Relaxed structures from a DFT study of an adatom of B on free-standing monolayer 2H-WSe2

They can include metastable forms and reference structures, such as a clean host or a free molecule. Learned potentials proposed many of the starting structures, and made any amorphous part.

A slab (BSe72W36, charge -2, net moment 1 μB), relaxed in HSE06:
109
Lattice="19.7233 0 0 -9.8616 17.0809 0 0 0 19" pbc="T T F"
Se -0.138 2.184 7.608
Se -8.039 15.869 7.608
Se 3.211 1.854 7.81
Se 6.561 1.875 7.796
Se 9.859 1.887 7.834
Se 4.904 4.744 7.796
Se 8.205 4.737 7.829
Se -1.697 4.821 7.84
Se 1.626 4.865 7.75
Se -0.019 7.634 7.847
Se 3.283 7.632 7.829
Se 6.564 7.594 7.834
Se 1.649 10.459 7.849
Se 4.937 10.46 7.849
Se -6.534 13.2 7.84
Se -3.26 13.247 7.847
Se 0.021 13.279 7.849
Se -4.835 16.056 7.75
Se -1.611 16.108 7.829
Se 1.666 16.126 7.849
Se 13.136 1.894 7.866
Se 16.387 1.893 7.878
Se 11.497 4.741 7.855
Se 14.774 4.755 7.872
Se -3.303 7.608 7.873
Se 9.855 7.586 7.855
Se 13.143 7.588 7.874
Se -4.924 10.415 7.873
Se -1.638 10.441 7.86
Se 8.208 10.429 7.866
Se 11.505 10.416 7.872
Se 9.834 13.245 7.878
Se 3.318 13.302 7.873
Se 6.606 13.315 7.877
Se 4.973 16.144 7.877
Se 8.415 16.246 8.094
W 0.663 0.382 9.057
W 4.901 2.83 9.43
W 1.533 3 9.39
W -6.497 16.908 9.39
W 8.192 2.826 9.475
W 11.481 2.842 9.511
W 14.761 2.861 9.533
W 17.994 2.927 9.49
W -3.305 5.722 9.535
W -0.003 5.731 9.489
W 3.268 5.717 9.465
W 6.544 5.681 9.475
W 9.842 5.682 9.504
W 13.128 5.693 9.529
W 8.202 8.521 9.511
W 11.494 8.523 9.529
W 14.785 8.536 9.541
W -1.65 8.558 9.527
W 1.64 8.563 9.503
W 4.928 8.552 9.498
W -6.559 11.357 9.535
W -3.275 11.372 9.527
W 0.009 11.392 9.518
W 3.293 11.391 9.517
W 6.565 11.393 9.525
W 9.859 11.353 9.533
W 11.532 14.119 9.49
W -4.9 14.212 9.489
W -1.626 14.219 9.503
W 1.65 14.236 9.517
W 4.957 14.249 9.543
W -3.276 17.052 9.465
W 0.008 17.072 9.498
W 3.288 17.069 9.525
W 16.395 0.041 9.581
W 8.233 14.177 9.581
B 9.75 17.017 10.908
Se 3.205 1.85 10.997
Se 6.521 1.885 11.112
Se 4.893 4.704 11.112
Se 8.178 4.721 11.139
Se 1.639 4.774 11.15
Se 3.285 7.592 11.148
Se -4.907 16.113 11.15
Se -1.644 16.129 11.148
Se 9.825 1.89 11.154
Se 13.115 1.897 11.181
Se 16.407 1.944 11.193
Se -0.045 1.965 11.196
Se 11.474 4.734 11.175
Se -1.646 4.786 11.18
Se 14.769 4.757 11.195
Se -3.288 7.606 11.2
Se 0.004 7.605 11.169
Se 6.55 7.563 11.155
Se 9.837 7.569 11.175
Se 13.133 7.582 11.196
Se -4.919 10.43 11.2
Se -1.63 10.446 11.19
Se 1.651 10.444 11.177
Se 4.927 10.431 11.176
Se 8.2 10.41 11.181
Se 11.504 10.412 11.195
Se 9.888 13.237 11.193
Se -6.539 13.262 11.18
Se -3.273 13.282 11.169
Se 0.008 13.288 11.177
Se 3.294 13.289 11.178
Se 6.566 13.258 11.22
Se -8.182 16.059 11.196
Se 1.635 16.131 11.176
Se 4.904 16.138 11.22
Se 8.103 16.065 11.392

A slab (BSe72W36, charge -2, net moment 1 μB), relaxed in HSE06:
109
Lattice="19.7233 0 0 -9.8616 17.0809 0 0 0 19" pbc="T T F"
Se -8.165 16.08 7.388
Se 8.07 16.049 7.454
Se 0.009 1.999 7.554
Se 8.213 10.428 7.648
Se 6.549 13.243 7.606
Se 3.256 13.269 7.647
Se 4.882 16.123 7.613
Se 6.581 1.909 7.695
Se 9.86 1.898 7.686
Se 13.15 1.903 7.664
Se 16.46 1.941 7.651
Se -1.631 4.735 7.715
Se 1.653 4.703 7.739
Se 4.921 4.745 7.679
Se 11.509 4.748 7.681
Se 8.215 4.751 7.689
Se 14.8 4.754 7.68
Se -3.286 7.59 7.7
Se -0.004 7.579 7.699
Se 3.274 7.583 7.691
Se 6.567 7.586 7.679
Se 9.861 7.589 7.681
Se 13.155 7.591 7.692
Se -4.935 10.449 7.693
Se -1.661 10.44 7.699
Se 1.623 10.428 7.679
Se 4.914 10.422 7.663
Se 11.513 10.421 7.673
Se -6.612 13.303 7.731
Se -3.323 13.307 7.699
Se -0.028 13.283 7.686
Se 9.946 13.286 7.68
Se -1.657 16.127 7.676
Se 1.619 16.129 7.665
Se 3.268 1.833 7.8
Se -4.997 16.201 7.787
W -9.826 17.045 8.903
W 16.418 0 9.228
W 8.205 14.224 9.219
W 11.515 2.846 9.335
W 14.8 2.85 9.323
W 8.224 2.855 9.349
W 6.561 5.699 9.348
W 9.865 5.696 9.342
W 13.154 5.688 9.346
W 4.925 8.542 9.338
W 8.209 8.547 9.331
W 11.502 8.537 9.344
W 9.858 11.343 9.317
W -0.008 11.386 9.346
W 3.276 11.384 9.323
W 6.568 11.384 9.305
W 1.637 14.232 9.325
W 4.922 14.222 9.276
W -0.008 17.068 9.342
W 3.282 17.072 9.309
W 6.635 0.037 9.365
W -1.584 2.814 9.359
W 1.555 2.805 9.404
W 4.99 2.892 9.367
W 0.008 5.694 9.372
W 3.303 5.697 9.362
W 16.433 5.688 9.356
W -4.93 8.549 9.356
W -1.644 8.538 9.359
W 1.635 8.542 9.352
W -3.301 11.402 9.36
W 13.13 11.354 9.356
W -4.948 14.24 9.373
W -1.662 14.242 9.354
W -8.194 14.453 9.356
W -6.873 16.908 9.402
B 0.755 0.39 10.797
Se 8.309 16.177 10.754
Se 6.597 13.313 10.929
Se 9.861 13.32 10.913
Se 4.963 16.124 10.93
Se 16.443 1.848 10.952
Se 3.318 1.859 10.996
Se 6.601 1.915 11.026
Se 9.876 1.896 10.998
Se 13.163 1.882 10.98
Se -1.644 4.733 11.015
Se 1.663 4.745 11.021
Se 11.508 4.739 11.001
Se 14.793 4.726 11.006
Se 4.936 4.761 11.039
Se 8.222 4.756 11.004
Se -3.291 7.59 11.016
Se 0.001 7.596 11.025
Se 3.288 7.605 11.012
Se 6.573 7.602 10.999
Se 9.852 7.595 10.998
Se 13.145 7.588 11.006
Se -4.939 10.446 11.023
Se -1.65 10.446 11.012
Se 1.644 10.447 11.002
Se 11.482 10.432 11.007
Se 4.932 10.453 10.982
Se 8.203 10.452 10.987
Se -6.613 13.287 11.009
Se -3.307 13.301 11.028
Se -0.001 13.29 10.998
Se 3.3 13.292 10.969
Se -1.632 16.126 11.033
Se 1.654 16.128 10.986
Se -4.96 16.185 10.981
Se -0.001 2.113 11.402
Se -8.061 16.044 11.612

A slab (BSe72W36, charge +2, net moment 1 μB), relaxed in rev-vdW-DF2:
109
Lattice="19.8263 0 0 -9.9132 17.1701 0 0 0 19" pbc="T T F"
Se 0.002 1.909 7.615
Se 3.305 1.909 7.603
Se 6.609 1.908 7.596
Se 9.912 1.909 7.603
Se 13.215 1.909 7.614
Se 16.522 1.919 7.612
Se -1.649 4.75 7.627
Se 1.654 4.769 7.603
Se 4.957 4.77 7.592
Se 8.26 4.77 7.592
Se 11.564 4.769 7.603
Se 14.866 4.751 7.626
Se -3.304 7.617 7.614
Se 0 7.628 7.604
Se 3.305 7.631 7.596
Se 6.609 7.63 7.592
Se 9.913 7.631 7.596
Se 13.218 7.628 7.604
Se -4.958 10.492 7.607
Se -1.651 10.492 7.607
Se 1.655 10.495 7.604
Se 4.957 10.491 7.602
Se 8.26 10.491 7.603
Se 11.563 10.495 7.604
Se -6.621 13.362 7.614
Se -3.305 13.357 7.607
Se 0.012 13.362 7.613
Se 3.322 13.361 7.625
Se 6.609 13.352 7.614
Se 9.895 13.361 7.626
Se -8.276 16.229 7.627
Se -4.96 16.218 7.605
Se -1.649 16.218 7.604
Se 1.667 16.229 7.626
Se 4.946 16.21 7.61
Se 8.271 16.211 7.612
W 16.521 -0.001 9.228
W -0.014 0.031 9.316
W 3.309 0.009 9.293
W 6.609 0.004 9.284
W 9.909 0.009 9.292
W 13.232 0.032 9.314
W -1.632 2.834 9.315
W 14.849 2.834 9.315
W 1.66 2.866 9.295
W 4.96 2.867 9.28
W 8.258 2.867 9.28
W 11.558 2.866 9.295
W 0.01 5.723 9.293
W 3.31 5.724 9.28
W 6.609 5.723 9.276
W 9.907 5.724 9.28
W 13.208 5.723 9.293
W 16.522 5.708 9.302
W -1.65 8.581 9.289
W 1.656 8.583 9.284
W 4.959 8.58 9.28
W 8.258 8.58 9.28
W 11.562 8.583 9.284
W 14.868 8.581 9.289
W -3.304 11.447 9.288
W 0.005 11.447 9.289
W 3.31 11.439 9.292
W 6.609 11.438 9.294
W 9.908 11.439 9.292
W 13.213 11.447 9.289
W -4.959 14.312 9.289
W -1.649 14.312 9.289
W 1.666 14.316 9.302
W 4.991 14.304 9.314
W 8.227 14.304 9.315
W 11.552 14.316 9.302
Se 0.036 1.928 11.002
Se 3.321 1.916 10.973
Se 6.609 1.913 10.965
Se 9.897 1.916 10.973
Se 13.181 1.928 11.001
Se -1.637 4.777 10.981
Se 1.668 4.78 10.973
Se 4.962 4.773 10.963
Se 8.255 4.773 10.963
Se 11.55 4.78 10.973
Se 14.854 4.778 10.98
Se -3.304 7.63 10.974
Se 0.005 7.635 10.971
Se 3.309 7.629 10.965
Se 6.609 7.625 10.963
Se 9.909 7.629 10.965
Se 13.212 7.635 10.971
Se -4.957 10.492 10.97
Se -1.651 10.493 10.97
Se 1.652 10.487 10.971
Se 4.955 10.474 10.972
Se 8.262 10.474 10.973
Se 11.566 10.487 10.971
Se 3.305 13.338 10.98
Se 6.608 13.313 11.001
Se 9.912 13.337 10.98
Se -6.61 13.355 10.974
Se -3.304 13.355 10.97
Se 0.001 13.355 10.974
Se -8.247 16.225 10.981
Se -4.951 16.219 10.972
Se -1.658 16.219 10.971
Se 1.638 16.225 10.98
Se 16.521 1.988 11.106
Se 4.889 16.177 11.103
Se 8.33 16.175 11.106
B 16.523 0.001 11.408

A slab (BSe72W36, charge +1), relaxed in rev-vdW-DF2:
109
Lattice="19.8263 0 0 -9.9132 17.1701 0 0 0 19" pbc="T T F"
Se 0 1.908 7.631
Se 3.304 1.909 7.621
Se 6.609 1.907 7.617
Se 9.914 1.909 7.621
Se 13.218 1.908 7.631
Se 16.522 1.914 7.615
Se -1.65 4.747 7.641
Se 14.868 4.747 7.641
Se 1.653 4.769 7.621
Se 4.957 4.77 7.614
Se 8.261 4.77 7.613
Se 11.565 4.769 7.621
Se -3.304 7.617 7.631
Se -0.001 7.627 7.624
Se 3.304 7.632 7.617
Se 6.609 7.631 7.614
Se 9.914 7.632 7.617
Se 13.219 7.627 7.624
Se -4.958 10.492 7.626
Se -1.65 10.492 7.626
Se 1.656 10.496 7.624
Se 4.958 10.493 7.621
Se 8.26 10.493 7.621
Se 11.562 10.496 7.624
Se -6.621 13.362 7.631
Se -3.304 13.357 7.626
Se 0.013 13.362 7.631
Se 3.326 13.365 7.64
Se 6.609 13.354 7.631
Se 9.892 13.365 7.641
Se -8.28 16.23 7.64
Se -4.961 16.218 7.624
Se -1.648 16.218 7.624
Se 1.671 16.23 7.64
Se 4.952 16.214 7.615
Se 8.266 16.213 7.615
W 16.522 0.001 9.241
W -0.019 0.031 9.323
W 3.304 0.008 9.309
W 6.609 0.003 9.303
W 9.913 0.008 9.309
W 13.237 0.031 9.323
W -1.635 2.83 9.324
W 14.853 2.83 9.323
W 1.659 2.866 9.309
W 4.959 2.865 9.299
W 8.259 2.865 9.299
W 11.559 2.866 9.309
W 0.007 5.72 9.309
W 3.308 5.724 9.299
W 6.609 5.724 9.296
W 9.91 5.724 9.299
W 13.211 5.72 9.309
W 16.522 5.706 9.317
W -1.651 8.581 9.307
W 1.655 8.584 9.303
W 4.959 8.582 9.299
W 8.259 8.582 9.299
W 11.563 8.584 9.303
W 14.869 8.581 9.307
W -3.304 11.447 9.306
W 0.005 11.448 9.307
W 3.311 11.444 9.309
W 6.609 11.439 9.309
W 9.907 11.443 9.309
W 13.213 11.449 9.307
W -4.96 14.312 9.307
W -1.649 14.312 9.307
W 1.668 14.318 9.317
W 4.993 14.309 9.323
W 8.224 14.31 9.323
W 11.55 14.318 9.317
Se 0.029 1.924 11.016
Se 3.315 1.915 10.989
Se 6.609 1.912 10.982
Se 9.903 1.915 10.989
Se 13.189 1.925 11.016
Se -1.641 4.766 10.992
Se 1.664 4.776 10.989
Se 4.961 4.772 10.981
Se 8.257 4.772 10.981
Se 11.554 4.776 10.989
Se 14.859 4.766 10.992
Se -3.304 7.627 10.99
Se 0.003 7.631 10.987
Se 3.308 7.63 10.983
Se 6.609 7.627 10.981
Se 9.91 7.63 10.982
Se 13.215 7.632 10.987
Se -4.957 10.493 10.986
Se -1.651 10.493 10.987
Se 1.654 10.491 10.987
Se 4.957 10.48 10.989
Se 8.261 10.48 10.989
Se 11.564 10.491 10.987
Se 3.313 13.348 10.992
Se 6.609 13.321 11.017
Se 9.905 13.348 10.992
Se -6.613 13.357 10.989
Se -3.304 13.356 10.986
Se 0.005 13.358 10.989
Se -8.259 16.228 10.992
Se -4.955 16.219 10.987
Se -1.654 16.219 10.987
Se 1.651 16.228 10.992
Se 16.522 1.989 11.159
Se 4.887 16.176 11.159
Se 8.331 16.176 11.159
B 16.522 0 11.387

A slab (BSe72W36, net moment 1 μB), relaxed in rev-vdW-DF2:
109
Lattice="19.8263 0 0 -9.9132 17.1701 0 0 0 19" pbc="T T F"
Se 16.59 2.084 7.527
Se 4.84 16.07 7.53
Se 3.3 1.906 7.743
Se 6.599 1.906 7.717
Se 9.899 1.904 7.687
Se 13.207 1.914 7.656
Se -1.622 4.789 7.725
Se 1.658 4.768 7.738
Se 4.952 4.769 7.729
Se 8.253 4.774 7.711
Se 11.561 4.784 7.687
Se 14.863 4.801 7.684
Se -3.297 7.639 7.718
Se 0.008 7.634 7.735
Se 3.306 7.63 7.739
Se 6.606 7.634 7.729
Se 9.909 7.641 7.717
Se 13.216 7.653 7.705
Se -4.96 10.501 7.724
Se -1.652 10.493 7.728
Se 1.654 10.484 7.735
Se 4.961 10.488 7.738
Se 8.26 10.497 7.743
Se 11.557 10.508 7.73
Se -0.003 13.345 7.718
Se 3.303 13.319 7.725
Se -6.627 13.365 7.747
Se -3.313 13.354 7.724
Se -4.974 16.216 7.73
Se -1.672 16.207 7.706
Se 1.622 16.207 7.685
Se 0.024 1.876 7.761
Se 6.648 13.348 7.761
Se 9.892 13.379 7.767
Se -8.294 16.222 7.767
Se 8.183 16.261 7.87
W 16.145 0.221 9.082
W 14.916 2.857 9.32
W 3.331 17.133 9.321
W 9.898 0 9.375
W -1.632 2.867 9.395
W 1.66 2.872 9.43
W 4.962 2.863 9.411
W 8.264 2.86 9.385
W 11.558 2.866 9.353
W -3.306 5.723 9.387
W 0.012 5.73 9.419
W 3.308 5.722 9.419
W 6.609 5.723 9.404
W 9.916 5.722 9.385
W 13.209 5.737 9.374
W -4.956 8.587 9.397
W -1.651 8.586 9.41
W 1.654 8.584 9.421
W 4.959 8.582 9.419
W 8.263 8.58 9.411
W 11.566 8.588 9.398
W -6.61 11.446 9.413
W -3.306 11.448 9.407
W 0 11.446 9.41
W 3.305 11.433 9.419
W 6.604 11.435 9.43
W 9.915 11.448 9.425
W -4.956 14.31 9.414
W -1.654 14.307 9.397
W 1.653 14.311 9.388
W 4.963 14.286 9.395
W 11.557 14.313 9.446
W -6.61 17.168 9.425
W -3.307 17.168 9.399
W 0.018 0.006 9.49
W 8.265 14.289 9.49
Se 13.231 1.9 10.994
Se 14.858 4.744 11.039
Se 1.669 16.239 11.04
B 6.855 17.031 11.003
Se 0.007 1.93 11.116
Se 3.319 1.914 11.103
Se 6.623 1.907 11.079
Se 9.928 1.908 11.053
Se -1.658 4.776 11.081
Se 1.659 4.779 11.109
Se 4.967 4.768 11.093
Se 8.272 4.763 11.071
Se 11.573 4.757 11.052
Se -3.311 7.622 11.079
Se -0.004 7.636 11.1
Se 3.308 7.629 11.101
Se 6.615 7.623 11.093
Se 9.921 7.619 11.079
Se 13.219 7.626 11.074
Se -4.954 10.487 11.087
Se -1.655 10.495 11.09
Se 1.646 10.493 11.1
Se 4.952 10.481 11.109
Se 8.263 10.477 11.103
Se 11.572 10.48 11.093
Se -6.597 13.348 11.102
Se 6.593 13.337 11.117
Se 9.936 13.316 11.138
Se -3.298 13.355 11.087
Se 0.005 13.365 11.079
Se 3.296 13.356 11.082
Se -8.217 16.216 11.138
Se -4.943 16.217 11.094
Se -1.647 16.218 11.074
Se 16.546 1.946 11.161
Se 4.939 16.177 11.158
Se 8.488 16.084 11.473

A slab (BSe72W36, charge -1), relaxed in rev-vdW-DF2:
109
Lattice="19.8263 0 0 -9.9132 17.1701 0 0 0 19" pbc="T T F"
Se -0.001 1.918 7.405
Se -8.209 16.196 7.52
Se 8.209 16.196 7.52
Se 6.595 1.911 7.618
Se 9.913 1.91 7.62
Se 13.231 1.911 7.618
Se 4.959 4.772 7.616
Se 8.259 4.768 7.619
Se 11.567 4.767 7.619
Se 14.868 4.772 7.616
Se -3.294 7.623 7.618
Se 0 7.601 7.628
Se 3.294 7.623 7.617
Se 6.603 7.629 7.619
Se 9.913 7.627 7.612
Se 13.223 7.629 7.619
Se -4.953 10.491 7.615
Se -1.65 10.486 7.624
Se 1.651 10.486 7.624
Se 4.953 10.491 7.615
Se 8.257 10.488 7.605
Se 11.569 10.488 7.605
Se 9.913 13.344 7.587
Se -6.615 13.357 7.607
Se -3.309 13.361 7.617
Se 0 13.357 7.618
Se 3.309 13.361 7.617
Se 6.615 13.357 7.607
Se -4.966 16.237 7.613
Se -1.655 16.222 7.621
Se 1.655 16.222 7.621
Se 4.965 16.237 7.612
Se 3.251 1.941 7.659
Se 16.575 1.941 7.658
Se -1.65 4.694 7.695
Se 1.651 4.693 7.696
W 0.001 0.062 9.046
W 3.279 0.012 9.281
W 6.602 0.007 9.299
W 9.913 0.003 9.301
W 13.225 0.006 9.299
W 16.547 0.013 9.281
W 4.97 2.89 9.307
W 8.255 2.859 9.3
W 11.571 2.859 9.3
W 14.857 2.889 9.307
W 0 5.715 9.327
W 3.339 5.733 9.311
W 6.608 5.722 9.3
W 9.913 5.723 9.296
W 13.218 5.722 9.3
W 16.488 5.732 9.311
W -4.948 8.586 9.299
W -1.647 8.575 9.306
W 1.647 8.575 9.306
W 4.947 8.586 9.299
W 8.262 8.586 9.291
W 11.564 8.585 9.291
W -6.612 11.449 9.289
W 0 11.45 9.3
W 6.612 11.449 9.289
W 9.913 11.442 9.28
W -3.308 11.451 9.297
W 3.308 11.451 9.297
W -4.968 14.324 9.29
W -1.654 14.311 9.298
W 1.654 14.312 9.298
W 4.968 14.324 9.29
W 8.293 14.315 9.263
W 11.533 14.315 9.263
W -1.458 2.727 9.353
W 1.456 2.725 9.354
Se 3.279 1.919 10.977
Se 6.602 1.909 10.987
Se 9.913 1.911 10.98
Se 13.225 1.909 10.987
Se 16.547 1.919 10.977
Se -1.664 4.739 10.974
Se 1.664 4.738 10.973
Se 4.967 4.776 10.997
Se 8.263 4.77 10.979
Se 11.563 4.77 10.979
Se 14.859 4.775 10.997
Se -3.302 7.635 10.994
Se 0 7.624 10.998
Se 3.302 7.636 10.994
Se 6.611 7.636 10.975
Se 9.913 7.633 10.974
Se 13.216 7.636 10.975
Se -4.961 10.499 10.975
Se -1.654 10.495 10.977
Se 1.654 10.495 10.977
Se 4.961 10.499 10.975
Se 8.264 10.495 10.968
Se 11.562 10.495 10.968
Se 9.913 13.344 10.96
Se -6.632 13.372 10.956
Se -3.317 13.364 10.973
Se 0 13.358 10.979
Se 3.317 13.364 10.973
Se 6.632 13.372 10.956
Se -4.979 16.231 10.968
Se -1.657 16.219 10.978
Se 1.657 16.219 10.978
Se 4.979 16.231 10.968
Se -8.257 16.223 11.057
Se 8.258 16.223 11.055
B 0.001 0.261 11.158
Se -0.001 2.147 11.595

A slab (BSe72W36, charge -2, net moment 1 μB), relaxed in r2SCAN+rVV10:
109
Lattice="19.7951 0 0 -9.8975 17.143 0 0 0 19" pbc="T T F"
Se -0.13 2.17 7.596
Se -8.082 15.944 7.594
Se 1.642 4.871 7.732
Se -4.858 16.129 7.732
Se 3.241 1.87 7.78
Se 6.591 1.887 7.777
Se 9.901 1.898 7.813
Se 13.192 1.902 7.845
Se -1.695 4.834 7.815
Se 4.93 4.764 7.777
Se 8.242 4.758 7.809
Se 11.545 4.762 7.833
Se -3.31 7.635 7.849
Se 6.595 7.626 7.813
Se 9.896 7.617 7.833
Se 13.195 7.618 7.849
Se -0.012 7.657 7.824
Se 3.301 7.659 7.805
Se -4.94 10.458 7.849
Se -1.642 10.481 7.834
Se 1.659 10.498 7.824
Se 4.959 10.501 7.827
Se 8.244 10.473 7.845
Se -6.559 13.257 7.814
Se -3.272 13.304 7.823
Se 0.024 13.33 7.824
Se 3.331 13.352 7.849
Se -1.613 16.172 7.805
Se 1.676 16.187 7.827
Se 16.456 1.898 7.858
Se 14.834 4.772 7.85
Se 11.549 10.46 7.85
Se 9.872 13.302 7.858
Se 6.631 13.365 7.856
Se 4.993 16.202 7.856
Se 8.44 16.302 8.08
W 0.654 0.376 9.069
W 4.926 2.844 9.416
W 1.547 2.993 9.373
W 3.286 5.74 9.447
W -6.532 16.985 9.373
W -3.283 17.119 9.447
W 8.23 2.841 9.458
W 11.531 2.856 9.493
W 14.824 2.871 9.516
W 18.07 2.938 9.474
W -3.309 5.74 9.515
W 0.002 5.743 9.468
W 6.575 5.706 9.458
W 9.886 5.707 9.486
W 13.183 5.717 9.51
W -1.651 8.589 9.504
W 1.652 8.594 9.482
W 4.949 8.584 9.479
W 8.239 8.558 9.493
W 11.543 8.558 9.51
W 14.844 8.57 9.519
W -6.58 11.407 9.515
W -3.284 11.419 9.504
W 0.011 11.435 9.495
W 3.307 11.435 9.497
W 6.592 11.438 9.507
W 9.898 11.402 9.516
W 11.579 14.18 9.474
W -4.922 14.273 9.468
W -1.629 14.277 9.482
W 1.659 14.289 9.497
W 4.975 14.301 9.526
W 0.011 17.137 9.479
W 3.305 17.133 9.507
W 16.454 0.037 9.567
W 8.26 14.231 9.567
B 9.768 17.067 10.911
Se 3.23 1.864 10.992
Se 6.553 1.894 11.099
Se 9.869 1.9 11.14
Se 4.917 4.728 11.099
Se 8.216 4.743 11.125
Se 1.653 4.785 11.13
Se 0.01 7.63 11.148
Se 3.301 7.622 11.133
Se 6.58 7.596 11.14
Se -3.284 13.336 11.148
Se -4.927 16.182 11.13
Se -1.646 16.19 11.133
Se 13.17 1.905 11.167
Se 16.475 1.949 11.181
Se -0.043 1.971 11.189
Se -1.645 4.805 11.167
Se 11.523 4.755 11.16
Se 14.83 4.776 11.179
Se -3.294 7.635 11.181
Se 9.88 7.601 11.16
Se 13.188 7.614 11.179
Se -4.933 10.472 11.181
Se -1.633 10.486 11.171
Se 1.658 10.482 11.159
Se 4.947 10.471 11.16
Se 8.236 10.453 11.167
Se 11.551 10.455 11.179
Se -6.559 13.315 11.167
Se 0.01 13.338 11.159
Se 3.305 13.337 11.163
Se 6.588 13.307 11.209
Se 9.926 13.293 11.181
Se -8.212 16.12 11.19
Se 1.644 16.191 11.16
Se 4.921 16.195 11.209
Se 8.121 16.118 11.406

A slab (BSe72W36, charge -2, net moment 1 μB), relaxed in rev-vdW-DF2:
109
Lattice="19.8263 0 0 -9.9132 17.1701 0 0 0 19" pbc="T T F"
Se -0.124 2.152 7.571
Se -8.111 15.986 7.57
Se 6.604 1.891 7.747
Se 4.94 4.774 7.747
Se 1.649 4.869 7.703
Se -4.872 16.164 7.703
Se 3.251 1.877 7.757
Se 9.919 1.903 7.783
Se 13.217 1.905 7.817
Se 16.489 1.895 7.834
Se -1.693 4.829 7.787
Se 8.258 4.768 7.78
Se 11.566 4.769 7.803
Se 14.859 4.775 7.821
Se -3.315 7.643 7.817
Se 6.607 7.639 7.784
Se 9.913 7.632 7.803
Se 13.218 7.631 7.816
Se -0.012 7.662 7.795
Se 3.307 7.669 7.774
Se -4.951 10.478 7.817
Se -1.646 10.497 7.8
Se 1.66 10.513 7.793
Se 4.966 10.517 7.799
Se 8.258 10.494 7.817
Se 11.565 10.481 7.821
Se -6.577 13.289 7.787
Se -3.283 13.329 7.794
Se 9.885 13.333 7.833
Se 0.021 13.351 7.792
Se 3.333 13.371 7.816
Se 6.636 13.385 7.827
Se -1.618 16.199 7.774
Se 1.678 16.212 7.799
Se 4.997 16.224 7.827
Se 8.449 16.325 8.061
W 0.64 0.369 9.096
W 8.244 2.846 9.445
W 4.94 2.852 9.405
W 1.548 2.989 9.366
W 3.293 5.748 9.435
W 6.587 5.717 9.445
W -6.551 17.015 9.366
W -3.288 17.148 9.434
W 11.553 2.861 9.48
W 14.853 2.872 9.505
W 18.113 2.93 9.468
W -3.312 5.744 9.501
W 0.005 5.743 9.455
W 9.905 5.719 9.472
W 13.204 5.73 9.496
W -1.654 8.602 9.488
W 1.656 8.605 9.467
W 4.957 8.595 9.466
W 8.254 8.575 9.48
W 11.564 8.571 9.496
W 14.867 8.583 9.503
W -6.594 11.43 9.501
W -3.291 11.437 9.488
W 9.914 11.427 9.505
W 0.008 11.452 9.48
W 3.308 11.454 9.483
W 6.602 11.457 9.495
W 11.594 14.222 9.468
W -4.937 14.303 9.455
W -1.633 14.302 9.467
W 1.66 14.307 9.483
W 4.975 14.319 9.514
W 0.008 17.165 9.466
W 3.31 17.158 9.495
W 16.475 0.027 9.56
W 8.261 14.254 9.559
B 9.758 17.08 10.933
Se 3.241 1.871 11.001
Se 6.565 1.898 11.105
Se 9.886 1.904 11.143
Se 4.927 4.737 11.105
Se 1.66 4.788 11.136
Se 8.232 4.753 11.128
Se 0.009 7.638 11.148
Se 3.305 7.632 11.137
Se 6.592 7.61 11.143
Se -3.294 13.359 11.148
Se -4.936 16.214 11.136
Se -1.651 16.216 11.137
Se 13.194 1.908 11.171
Se 16.505 1.947 11.188
Se -0.039 1.977 11.211
Se -1.646 4.808 11.172
Se 11.544 4.764 11.163
Se 14.855 4.783 11.182
Se -3.299 7.645 11.18
Se 9.898 7.615 11.163
Se 13.212 7.628 11.183
Se -4.942 10.49 11.18
Se -1.637 10.501 11.172
Se 1.657 10.497 11.161
Se 4.951 10.486 11.162
Se 8.249 10.472 11.171
Se 11.57 10.474 11.182
Se -6.572 13.341 11.172
Se 6.588 13.322 11.218
Se 9.939 13.32 11.188
Se 0.006 13.357 11.161
Se 3.305 13.355 11.17
Se -8.221 16.148 11.212
Se 1.643 16.215 11.162
Se 4.918 16.215 11.218
Se 8.107 16.128 11.43
